Relaxed crystal structures

ZnBeGeSiN4 (I-4), relaxed in r2SCAN:
{"group": "I-4", "cell": {"a": 4.305, "c": 8.395}, "sites": [["Zn", "2a", 0, 0, 0], ["Si", "2b", 0, 0, 0.5], ["Be", "2c", 0, 0.5, 0.25], ["Ge", "2d", 0, 0.5, 0.75], ["N", "8g", 0.2683, 0.282, 0.1291]]}

ZnGa2GeN4 (Cmc21), relaxed in r2SCAN:
{"group": "Cmc2_1", "cell": {"a": 6.389, "b": 10.942, "c": 5.192}, "sites": [["Ga", "8b", 0.2467, 0.9159, 0], ["Zn", "4a", 0, 0.6669, -0.0001], ["Ge", "4a", 0, 0.8346, 0.5009], ["N", "8b", 0.2367, 0.916, 0.3756], ["N", "4a", 0, 0.8381, 0.8593], ["N", "4a", 0, 0.6705, 0.3931]]}
